Relaxed crystal structures

Y2Ge2O7 (Fd-3m), relaxed in HSE06:
{"group": "Fd-3m", "origin": 2, "cell": {"a": 9.894}, "sites": [["Y", "16c", 0, 0, 0], ["Ge", "16d", 0.5, 0.5, 0.5], ["O", "8a", 0.125, 0.125, 0.125], ["O", "48f", 0.4236, 0.125, 0.125]]}

Sc2Si2O7 (C2/m), relaxed in HSE06:
{"group": "C2/m", "cell": {"a": 6.493, "b": 8.514, "c": 4.688, "beta": 102.82}, "sites": [["Sc", "4g", 0, 0.3102, 0], ["Si", "4i", 0.2241, 0, 0.407], ["O", "2c", 0, 0, 0.5], ["O", "4i", 0.6057, 0, 0.2801], ["O", "8j", 0.2647, 0.3428, 0.788]]}

Al2Si2O7 (C2/m), relaxed in r2SCAN:
{"group": "C2/m", "cell": {"a": 6.014, "b": 7.963, "c": 4.63, "beta": 104.08}, "sites": [["Al", "4g", 0, 0.3137, 0], ["Si", "4i", 0.233, 0, 0.4004], ["O", "2c", 0, 0, 0.5], ["O", "4i", 0.587, 0, 0.2667], ["O", "8j", 0.2694, 0.3298, 0.7962]]}

Al2Si2O7 (C2/c), relaxed in HSE06:
{"group": "C2/c", "cell": {"a": 6.94, "b": 7.65, "c": 9.401, "beta": 111.5}, "sites": [["Al", "8f", 0.3262, 0.0746, 0.5225], ["Si", "8f", 0.2372, 0.7537, 0.2949], ["O", "4e", 0, 0.8194, 0.25], ["O", "8f", 0.2181, 0.921, 0.6074], ["O", "8f", 0.392, 0.909, 0.395], ["O", "8f", 0.2209, 0.7683, 0.8664]]}

Ga2Si2O7 (C2/c), relaxed in HSE06:
{"group": "C2/c", "cell": {"a": 7.002, "b": 7.922, "c": 9.553, "beta": 112.6}, "sites": [["Ga", "8f", 0.3182, 0.0709, 0.5222], ["Si", "8f", 0.2395, 0.7505, 0.2957], ["O", "4e", 0, 0.8047, 0.25], ["O", "8f", 0.2016, 0.9173, 0.6051], ["O", "8f", 0.387, 0.9071, 0.3913], ["O", "8f", 0.22, 0.7682, 0.8629]]}

Al2Ge2O7 (C2/c), relaxed in HSE06:
{"group": "C2/c", "cell": {"a": 7.198, "b": 7.738, "c": 9.725, "beta": 110.49}, "sites": [["Al", "8f", 0.331, 0.0774, 0.5219], ["Ge", "8f", 0.239, 0.7524, 0.2939], ["O", "4e", 0, 0.8343, 0.25], ["O", "8f", 0.2189, 0.9321, 0.6044], ["O", "8f", 0.3991, 0.9148, 0.3988], ["O", "8f", 0.2133, 0.7724, 0.8717]]}

Si2O(BO3)2 (Cm), relaxed in HSE06:
{"group": "Cm", "cell": {"a": 9.061, "b": 10.453, "c": 4.684, "beta": 122.59}, "sites": [["B", "4b", 0.333, 0.2827, 0.333], ["Si", "4b", 0.0097, 0.1499, 0.0275], ["O", "2a", 0.0398, 0, 0.1159], ["O", "4b", 0.1881, 0.225, 0.2883], ["O", "4b", 0.8548, 0.205, 0.0685], ["O", "4b", 0.9566, 0.1697, 0.6417]]}

Al2Si2O7 (Fdd2), relaxed in HSE06:
{"group": "Fdd2", "cell": {"a": 18.361, "b": 8.095, "c": 6.129}, "sites": [["Al", "16b", 0.1569, 0.4005, 0.745], ["Si", "16b", 0.1995, 0.4029, 0.2326], ["O", "16b", 0.2508, 0.5577, 0.2697], ["O", "16b", 0.1405, 0.4534, 0.04], ["O", "16b", 0.153, 0.3365, 0.4498], ["O", "8a", 0.25, 0.25, 0.1558]]}

Al2Si2O7 (Pmn21), relaxed in HSE06:
{"group": "Pmn2_1", "cell": {"a": 12.529, "b": 5.25, "c": 5.073}, "sites": [["Al", "4b", 0.2458, 0.6664, 0.97], ["Si", "4b", 0.3792, 0.1864, 0.9825], ["O", "2a", 0, 0.7791, 0.3793], ["O", "4b", 0.3379, 0.9034, -0.0601], ["O", "4b", 0.3646, 0.2922, 0.2747], ["O", "4b", 0.2002, 0.6158, 0.3042]]}
